Relaxed crystal structures

TcNi (P4/mmm), relaxed in r2SCAN:
{"group": "P4/mmm", "cell": {"a": 3.128, "c": 2.545}, "sites": [["Tc", "1a", 0, 0, 0], ["Ni", "1d", 0.5, 0.5, 0.5]]}

MgNi (Pm-3m), relaxed in r2SCAN:
{"group": "Pm-3m", "cell": {"a": 3.016}, "sites": [["Mg", "1a", 0, 0, 0], ["Ni", "1b", 0.5, 0.5, 0.5]]}

NiSi (Pm-3m), relaxed in r2SCAN:
{"group": "Pm-3m", "cell": {"a": 2.8}, "sites": [["Ni", "1a", 0, 0, 0], ["Si", "1b", 0.5, 0.5, 0.5]]}

ReNi (Pm-3m), relaxed in r2SCAN:
{"group": "Pm-3m", "cell": {"a": 2.927}, "sites": [["Re", "1a", 0, 0, 0], ["Ni", "1b", 0.5, 0.5, 0.5]]}

NiZn (Pm-3m), relaxed in r2SCAN:
{"group": "Pm-3m", "cell": {"a": 2.85}, "sites": [["Zn", "1a", 0, 0, 0], ["Ni", "1b", 0.5, 0.5, 0.5]]}
